Relaxed structures from a DFT study of the etch step *Ga + *OH + HF(g) → *Ga-F + H2O(g) (HF turning OH into H2O, with its F going to Ga) on amorphous InGaZnO4 with 6.9 OH per nm²

They can include metastable forms and reference structures, such as a clean host or a free molecule. Learned potentials proposed many of the starting structures, and made any amorphous part.

A slab (FGa12H15In12O55Zn12), relaxed in r2SCAN+rVV10 with the first 49 atoms held:
107
Lattice="10.829 0 0 0.3179 10.7511 0 0 0 25" pbc="T T F"
H 6.159 1.301 6.038
H 9.985 6.903 6
O 6.706 1.677 6.732
H 1.831 8.44 6.737
O 10.09 6.826 6.95
O 8.868 9.608 7.05
H 6.772 5.285 7.134
O 2.513 8.651 7.381
H 3.297 10.146 7.561
Zn 3.717 7.121 7.902
Zn 6.086 3.032 8.03
O 6.423 4.947 7.963
O 2.601 5.678 8.016
In 7.698 0.346 8.124
Zn 0.766 6.134 8.088
Ga 9.493 8.29 8.071
O 3.888 10.652 8.162
O 5.386 7.717 8.442
O 4.489 2.702 9.114
O 0.259 7.92 9.051
O 1.716 3.176 9.243
Zn 1.709 9.127 9.236
Ga 4.83 9.322 9.173
O 7.258 2.042 9.269
In 2.622 1.39 9.402
H 9.552 5.044 9.396
O 10.501 5.272 9.447
O 6.345 10.305 9.376
O 8.415 7.617 9.45
In 3.377 4.463 9.578
In 6.727 6.307 9.645
O 9.246 10.389 9.787
O 0.994 0.127 9.881
O 3.435 8.629 10.243
In 5.629 1.426 10.6
O 8.09 4.944 10.619
O 4.987 5.459 10.582
Ga 10.218 0.599 10.681
O 9.913 2.411 10.734
Zn 8.079 2.971 10.749
In 10.23 7.105 10.838
In 7.68 9.351 10.783
In 0.573 3.853 10.89
O 3.678 0.929 11.12
O 2.184 5.177 11.183
Zn 4.381 7.154 11.381
O 6.287 7.765 11.385
O 6.467 2.804 11.964
Zn 2.419 8.977 11.968
O 0.561 8.499 11.894
O 6.595 0.08 11.977
O 1.538 2.353 12.101
O 10.383 5.52 12.205
Zn 5.683 4.577 12.297
O 9.965 0.336 12.523
Ga 8.675 4.933 12.478
O 8.763 8.316 12.485
Ga 2.901 1.189 12.864
O 3.322 7.325 12.907
Ga 7.101 7.534 13.052
Ga 10.284 9.338 13.103
O 7.178 5.717 13.214
O 8.877 3.265 13.281
In 2.338 5.427 13.266
O 3.072 10.099 13.316
In 10.744 2.19 13.422
In 6.602 1.314 13.581
O 4.275 4.608 13.663
O 4.469 1.633 13.868
Zn 4.132 8.624 14.149
O 6.048 8.426 14.236
O 1.625 1.319 14.424
O 1.008 4.079 14.488
Ga 4.726 3.22 14.752
O 1.38 6.616 14.807
O 10.799 9.6 14.858
O 7.49 0.054 15.031
O 6.599 2.985 14.968
Ga 8.431 3.365 15.174
Zn 1.92 10.282 15.175
H 1.907 7.298 15.276
O 9.176 5.066 15.373
O 9.848 2.136 15.465
Ga 6.932 9.297 15.612
Zn 9.269 0.341 15.736
Ga 0.266 5.381 15.685
O 2.951 8.694 15.74
O 8.261 8.08 15.984
In 1.445 2.538 16.066
O 3.588 3.181 16.252
Zn 10.301 8.506 16.386
Ga 8.608 6.396 16.525
H 3.514 8.878 16.506
H 3.563 4.008 16.745
O 10.397 6.7 16.95
O 5.629 9.515 16.861
O 1.47 0.665 17.004
O 0.97 4.292 17.144
H 5.546 10.426 17.155
F 8.05 3.333 17.25
O 10.077 10.173 17.415
H 0.687 0.406 17.514
H 7.684 4.297 17.536
O 7.49 5.555 17.739
H 6.59 5.882 17.814
H 0.47 4.347 17.963
H 9.422 10.14 18.117

A slab (FGa12H15In12O55Zn12), relaxed in r2SCAN+rVV10 with the first 49 atoms held:
107
Lattice="10.829 0 0 0.3179 10.7511 0 0 0 25" pbc="T T F"
H 6.159 1.301 6.038
H 9.985 6.903 6
O 6.706 1.677 6.732
H 1.831 8.44 6.737
O 10.09 6.826 6.95
O 8.868 9.608 7.05
H 6.772 5.285 7.134
O 2.513 8.651 7.381
H 3.297 10.146 7.561
Zn 3.717 7.121 7.902
Zn 6.086 3.032 8.03
O 6.423 4.947 7.963
O 2.601 5.678 8.016
In 7.698 0.346 8.124
Zn 0.766 6.134 8.088
Ga 9.493 8.29 8.071
O 3.888 10.652 8.162
O 5.386 7.717 8.442
O 4.489 2.702 9.114
O 0.259 7.92 9.051
O 1.716 3.176 9.243
Zn 1.709 9.127 9.236
Ga 4.83 9.322 9.173
O 7.258 2.042 9.269
In 2.622 1.39 9.402
H 9.552 5.044 9.396
O 10.501 5.272 9.447
O 6.345 10.305 9.376
O 8.415 7.617 9.45
In 3.377 4.463 9.578
In 6.727 6.307 9.645
O 9.246 10.389 9.787
O 0.994 0.127 9.881
O 3.435 8.629 10.243
In 5.629 1.426 10.6
O 8.09 4.944 10.619
O 4.987 5.459 10.582
Ga 10.218 0.599 10.681
O 9.913 2.411 10.734
Zn 8.079 2.971 10.749
In 10.23 7.105 10.838
In 7.68 9.351 10.783
In 0.573 3.853 10.89
O 3.678 0.929 11.12
O 2.184 5.177 11.183
Zn 4.381 7.154 11.381
O 6.287 7.765 11.385
O 6.467 2.804 11.964
Zn 2.419 8.977 11.968
O 0.562 8.512 11.871
O 6.584 0.078 11.97
O 1.539 2.362 12.141
O 10.404 5.54 12.211
Zn 5.68 4.574 12.291
Ga 8.681 4.984 12.437
O 9.96 0.345 12.521
O 8.765 8.313 12.456
Ga 2.895 1.199 12.862
O 3.296 7.323 12.9
Ga 7.104 7.549 13.076
Ga 10.275 9.337 13.077
O 8.908 3.308 13.198
O 7.186 5.723 13.213
In 2.311 5.429 13.28
O 3.047 10.117 13.314
In 10.741 2.18 13.453
In 6.53 1.248 13.61
O 4.267 4.614 13.659
O 4.437 1.664 13.882
Zn 4.107 8.606 14.148
O 6.011 8.477 14.189
O 1.594 1.313 14.492
O 0.969 4.073 14.526
Ga 4.745 3.252 14.767
O 1.359 6.593 14.847
O 10.816 9.6 14.816
O 7.424 0.001 15.044
O 6.606 2.942 15.002
Ga 8.403 3.381 15.008
Zn 1.906 10.252 15.124
H 1.894 7.262 15.32
O 9.729 2.118 15.437
O 9.124 4.972 15.527
Ga 6.926 9.201 15.64
Zn 9.202 0.311 15.694
Ga 0.21 5.371 15.75
O 8.321 7.997 15.699
O 2.967 8.736 15.762
In 1.511 2.585 16.09
O 3.63 3.194 16.278
Zn 10.261 8.446 16.272
H 3.601 8.913 16.478
Ga 8.491 6.379 16.584
H 3.724 3.948 16.871
O 5.597 9.292 16.871
O 10.325 6.689 16.956
O 1.303 0.76 17.14
O 0.965 4.294 17.185
O 9.981 10.111 17.365
O 7.147 5.821 17.617
H 5.979 9.591 17.704
H 10.799 10.552 17.662
H 1.981 0.601 17.805
H 0.483 4.331 18.016
H 6.667 6.57 17.985
H 8.791 9.856 18.175
F 7.904 9.585 18.509

A slab (FGa12H15In12O55Zn12), relaxed in r2SCAN+rVV10 with the first 49 atoms held:
107
Lattice="10.829 0 0 0.3179 10.7511 0 0 0 25" pbc="T T F"
H 6.159 1.301 6.038
H 9.985 6.903 6
O 6.706 1.677 6.732
H 1.831 8.44 6.737
O 10.09 6.826 6.95
O 8.868 9.608 7.05
H 6.772 5.285 7.134
O 2.513 8.651 7.381
H 3.297 10.146 7.561
Zn 3.717 7.121 7.902
Zn 6.086 3.032 8.03
O 6.423 4.947 7.963
O 2.601 5.678 8.016
In 7.698 0.346 8.124
Zn 0.766 6.134 8.088
Ga 9.493 8.29 8.071
O 3.888 10.652 8.162
O 5.386 7.717 8.442
O 4.489 2.702 9.114
O 0.259 7.92 9.051
O 1.716 3.176 9.243
Zn 1.709 9.127 9.236
Ga 4.83 9.322 9.173
O 7.258 2.042 9.269
In 2.622 1.39 9.402
H 9.552 5.044 9.396
O 10.501 5.272 9.447
O 6.345 10.305 9.376
O 8.415 7.617 9.45
In 3.377 4.463 9.578
In 6.727 6.307 9.645
O 9.246 10.389 9.787
O 0.994 0.127 9.881
O 3.435 8.629 10.243
In 5.629 1.426 10.6
O 8.09 4.944 10.619
O 4.987 5.459 10.582
Ga 10.218 0.599 10.681
O 9.913 2.411 10.734
Zn 8.079 2.971 10.749
In 10.23 7.105 10.838
In 7.68 9.351 10.783
In 0.573 3.853 10.89
O 3.678 0.929 11.12
O 2.184 5.177 11.183
Zn 4.381 7.154 11.381
O 6.287 7.765 11.385
O 6.467 2.804 11.964
Zn 2.419 8.977 11.968
O 0.556 8.508 11.891
O 6.583 0.074 11.973
O 1.542 2.35 12.104
O 10.397 5.542 12.209
Zn 5.677 4.572 12.29
Ga 8.68 4.979 12.44
O 9.96 0.342 12.523
O 8.753 8.316 12.487
Ga 2.894 1.186 12.868
O 3.306 7.319 12.9
Ga 7.088 7.537 13.062
Ga 10.274 9.342 13.1
O 8.898 3.297 13.194
O 7.181 5.716 13.212
In 2.328 5.419 13.279
O 3.061 10.102 13.32
In 10.754 2.187 13.433
In 6.555 1.269 13.598
O 4.279 4.604 13.664
O 4.457 1.646 13.883
O 6.019 8.417 14.235
Zn 4.102 8.609 14.161
O 1.619 1.321 14.443
O 0.969 4.06 14.487
Ga 4.732 3.233 14.768
O 1.438 6.538 14.888
O 10.772 9.595 14.856
O 7.439 0.008 15.038
O 6.609 2.948 15.025
Ga 8.414 3.383 15.01
Zn 1.888 10.28 15.195
H 1.927 7.261 15.337
O 9.741 2.125 15.428
O 9.123 5.009 15.461
Ga 6.895 9.247 15.643
Zn 9.216 0.327 15.735
Ga 0.247 5.342 15.739
O 2.928 8.694 15.745
O 8.217 8.026 16.008
In 1.462 2.541 16.091
O 3.594 3.175 16.262
Zn 10.249 8.487 16.368
H 3.493 8.874 16.511
Ga 8.569 6.349 16.612
H 3.684 3.91 16.878
O 10.38 6.694 16.93
O 5.588 9.496 16.88
O 1.44 0.651 16.999
O 0.815 4.192 17.198
H 5.514 10.413 17.159
O 10.038 10.158 17.398
H 0.666 0.404 17.526
H 10.9 4.059 17.813
O 7.538 5.493 17.855
H 9.405 10.142 18.12
H 8.465 4.422 18.324
F 9.161 3.738 18.454
H 7.124 6.058 18.512

A slab (FGa12H13In12O54Zn12), relaxed in r2SCAN+rVV10 with the first 49 atoms held:
104
Lattice="10.829 0 0 0.3179 10.7511 0 0 0 25" pbc="T T F"
H 6.159 1.301 6.038
H 9.985 6.903 6
O 6.706 1.677 6.732
H 1.831 8.44 6.737
O 10.09 6.826 6.95
O 8.868 9.608 7.05
H 6.772 5.285 7.134
O 2.513 8.651 7.381
H 3.297 10.146 7.561
Zn 3.717 7.121 7.902
Zn 6.086 3.032 8.03
O 6.423 4.947 7.963
O 2.601 5.678 8.016
In 7.698 0.346 8.124
Zn 0.766 6.134 8.088
Ga 9.493 8.29 8.071
O 3.888 10.652 8.162
O 5.386 7.717 8.442
O 4.489 2.702 9.114
O 0.259 7.92 9.051
O 1.716 3.176 9.243
Zn 1.709 9.127 9.236
Ga 4.83 9.322 9.173
O 7.258 2.042 9.269
In 2.622 1.39 9.402
H 9.552 5.044 9.396
O 10.501 5.272 9.447
O 6.345 10.305 9.376
O 8.415 7.617 9.45
In 3.377 4.463 9.578
In 6.727 6.307 9.645
O 9.246 10.389 9.787
O 0.994 0.127 9.881
O 3.435 8.629 10.243
In 5.629 1.426 10.6
O 8.09 4.944 10.619
O 4.987 5.459 10.582
Ga 10.218 0.599 10.681
O 9.913 2.411 10.734
Zn 8.079 2.971 10.749
In 10.23 7.105 10.838
In 7.68 9.351 10.783
In 0.573 3.853 10.89
O 3.678 0.929 11.12
O 2.184 5.177 11.183
Zn 4.381 7.154 11.381
O 6.287 7.765 11.385
O 6.467 2.804 11.964
Zn 2.419 8.977 11.968
O 0.557 8.508 11.886
O 6.583 0.075 11.97
O 1.54 2.359 12.115
O 10.403 5.542 12.21
Zn 5.675 4.572 12.288
Ga 8.683 4.982 12.433
O 9.968 0.34 12.525
O 8.756 8.315 12.478
Ga 2.895 1.189 12.866
O 3.305 7.321 12.904
Ga 7.094 7.533 13.064
Ga 10.279 9.337 13.101
O 8.913 3.303 13.185
O 7.186 5.712 13.214
In 2.313 5.431 13.278
O 3.054 10.106 13.321
In 10.757 2.177 13.445
In 6.542 1.258 13.602
O 4.269 4.613 13.657
O 4.453 1.659 13.876
O 6.01 8.445 14.204
Zn 4.097 8.617 14.163
O 1.631 1.328 14.45
O 0.973 4.066 14.522
Ga 4.743 3.246 14.76
O 1.34 6.595 14.826
O 10.784 9.593 14.856
O 7.451 0.002 15.023
O 6.613 2.948 15.012
Ga 8.412 3.379 14.988
Zn 1.88 10.292 15.203
H 1.861 7.286 15.287
O 9.73 2.119 15.433
O 9.13 4.97 15.52
Ga 6.955 9.212 15.593
Zn 9.223 0.314 15.734
Ga 0.22 5.367 15.74
O 2.921 8.705 15.745
O 8.274 7.977 15.851
In 1.523 2.564 16.086
O 3.629 3.209 16.267
Zn 10.238 8.45 16.339
Ga 8.506 6.334 16.643
H 3.43 8.846 16.554
H 3.667 4.005 16.809
F 5.724 9.475 16.845
O 1.405 0.687 17.006
O 10.34 6.669 16.975
O 0.989 4.289 17.167
O 9.999 10.118 17.392
H 0.627 0.448 17.529
O 7.192 5.836 17.746
H 0.583 4.377 18.034
H 7.307 4.947 18.089
H 9.339 10.069 18.088

A slab (FGa12H13In12O54Zn12), relaxed in r2SCAN+rVV10 with the first 49 atoms held:
104
Lattice="10.829 0 0 0.3179 10.7511 0 0 0 25" pbc="T T F"
H 6.16 1.3 6.04
H 9.98 6.9 6
O 6.71 1.68 6.73
H 1.83 8.44 6.74
O 10.09 6.83 6.95
O 8.87 9.61 7.05
H 6.77 5.29 7.13
O 2.51 8.65 7.38
H 3.3 10.15 7.56
Zn 3.72 7.12 7.9
Zn 6.09 3.03 8.03
O 6.42 4.95 7.96
O 2.6 5.68 8.02
In 7.7 0.35 8.12
Zn 0.77 6.13 8.09
Ga 9.49 8.29 8.07
O 3.89 10.65 8.16
O 5.39 7.72 8.44
O 0.26 7.92 9.05
O 4.49 2.7 9.11
O 1.72 3.18 9.24
Zn 1.71 9.13 9.24
Ga 4.83 9.32 9.17
O 7.26 2.04 9.27
In 2.62 1.39 9.4
H 9.55 5.04 9.4
O 10.5 5.27 9.45
O 8.42 7.62 9.45
O 6.35 10.31 9.38
In 3.38 4.46 9.58
In 6.73 6.31 9.65
O 9.25 10.39 9.79
O 0.99 0.13 9.88
O 3.44 8.63 10.24
In 5.63 1.43 10.6
O 8.09 4.94 10.62
O 4.99 5.46 10.58
Ga 10.22 0.6 10.68
O 9.91 2.41 10.73
Zn 8.08 2.97 10.75
In 10.23 7.1 10.84
In 7.68 9.35 10.78
In 0.57 3.85 10.89
O 3.68 0.93 11.12
O 2.18 5.18 11.18
Zn 4.38 7.15 11.38
O 6.29 7.77 11.38
O 6.47 2.8 11.96
Zn 2.42 8.98 11.97
O 0.569 8.499 11.883
O 6.584 0.074 11.973
O 1.538 2.358 12.112
O 10.4 5.534 12.215
Zn 5.677 4.572 12.289
Ga 8.68 4.973 12.438
O 8.769 8.32 12.438
O 9.97 0.342 12.522
Ga 2.897 1.195 12.862
O 3.302 7.319 12.904
Ga 7.122 7.541 13.078
Ga 10.282 9.335 13.081
O 8.909 3.291 13.19
O 7.183 5.714 13.21
In 2.305 5.429 13.276
O 3.05 10.109 13.325
In 10.757 2.174 13.444
In 6.535 1.258 13.596
O 4.262 4.606 13.653
O 4.449 1.656 13.876
Zn 4.097 8.616 14.148
O 6.002 8.485 14.186
O 1.642 1.342 14.451
O 0.97 4.064 14.526
Ga 4.737 3.245 14.761
O 1.33 6.589 14.832
O 10.815 9.619 14.825
O 6.603 2.937 15.003
Ga 8.402 3.345 14.996
O 7.437 0.035 15.056
Zn 1.889 10.3 15.181
H 1.864 7.277 15.284
O 9.741 2.104 15.435
O 8.396 7.901 15.42
O 9.125 4.921 15.534
Ga 7.069 9.167 15.526
Zn 9.236 0.308 15.743
Ga 0.208 5.35 15.747
O 2.919 8.699 15.737
In 1.513 2.566 16.092
Zn 10.286 8.407 16.23
O 3.625 3.184 16.269
Ga 8.473 6.373 16.48
H 3.36 8.787 16.589
H 3.73 3.918 16.883
O 10.291 6.667 16.943
O 1.4 0.677 16.999
F 6.188 9.057 17.072
O 0.969 4.282 17.185
O 9.935 10.019 17.347
O 7.055 6.059 17.514
H 0.644 0.435 17.55
H 6.575 6.885 17.653
H 0.497 4.33 18.021
H 9.265 9.95 18.032

A slab (FGa12H13In12O54Zn12), relaxed in r2SCAN+rVV10 with the first 49 atoms held:
104
Lattice="10.829 0 0 0.3179 10.7511 0 0 0 25" pbc="T T F"
H 6.159 1.301 6.038
H 9.985 6.903 6
O 6.706 1.677 6.732
H 1.831 8.44 6.737
O 10.09 6.826 6.95
O 8.868 9.608 7.05
H 6.772 5.285 7.134
O 2.513 8.651 7.381
H 3.297 10.146 7.561
Zn 3.717 7.121 7.902
Zn 6.086 3.032 8.03
O 6.423 4.947 7.963
O 2.601 5.678 8.016
In 7.698 0.346 8.124
Zn 0.766 6.134 8.088
Ga 9.493 8.29 8.071
O 3.888 10.652 8.162
O 5.386 7.717 8.442
O 4.489 2.702 9.114
O 0.259 7.92 9.051
O 1.716 3.176 9.243
Zn 1.709 9.127 9.236
Ga 4.83 9.322 9.173
O 7.258 2.042 9.269
In 2.622 1.39 9.402
H 9.552 5.044 9.396
O 10.501 5.272 9.447
O 6.345 10.305 9.376
O 8.415 7.617 9.45
In 3.377 4.463 9.578
In 6.727 6.307 9.645
O 9.246 10.389 9.787
O 0.994 0.127 9.881
O 3.435 8.629 10.243
In 5.629 1.426 10.6
O 8.09 4.944 10.619
O 4.987 5.459 10.582
Ga 10.218 0.599 10.681
O 9.913 2.411 10.734
Zn 8.079 2.971 10.749
In 10.23 7.105 10.838
In 7.68 9.351 10.783
In 0.573 3.853 10.89
O 3.678 0.929 11.12
O 2.184 5.177 11.183
Zn 4.381 7.154 11.381
O 6.287 7.765 11.385
O 6.467 2.804 11.964
Zn 2.419 8.977 11.968
O 0.557 8.508 11.887
O 6.582 0.074 11.97
O 1.54 2.358 12.116
O 10.401 5.539 12.21
Zn 5.676 4.574 12.289
Ga 8.682 4.979 12.436
O 9.964 0.34 12.525
O 8.758 8.313 12.479
Ga 2.895 1.188 12.866
O 3.305 7.322 12.902
Ga 7.093 7.537 13.065
Ga 10.278 9.337 13.101
O 8.908 3.297 13.191
O 7.185 5.713 13.214
In 2.315 5.433 13.277
O 3.056 10.106 13.32
In 10.754 2.179 13.443
In 6.548 1.263 13.597
O 4.268 4.61 13.658
O 4.454 1.653 13.879
O 6.012 8.431 14.213
Zn 4.099 8.616 14.166
O 1.623 1.324 14.45
O 0.976 4.067 14.518
Ga 4.74 3.243 14.76
O 1.34 6.599 14.823
O 10.779 9.598 14.857
O 7.445 0.013 15.029
O 6.609 2.947 15.016
Ga 8.409 3.381 14.999
Zn 1.888 10.286 15.202
H 1.868 7.284 15.29
O 9.736 2.129 15.444
O 9.128 4.991 15.478
Ga 6.904 9.241 15.622
Zn 9.22 0.32 15.728
Ga 0.225 5.369 15.731
O 2.908 8.689 15.741
O 8.244 8.012 15.886
In 1.507 2.562 16.086
O 3.63 3.173 16.271
Zn 10.232 8.468 16.348
H 3.469 8.844 16.515
Ga 8.52 6.349 16.593
O 5.585 9.517 16.835
H 3.709 3.93 16.863
O 1.431 0.687 17.014
O 10.333 6.679 16.964
H 5.553 10.427 17.143
O 0.967 4.287 17.166
O 10.021 10.141 17.393
H 0.647 0.44 17.527
F 7.303 5.707 17.681
H 0.524 4.356 18.017
H 9.377 10.101 18.105
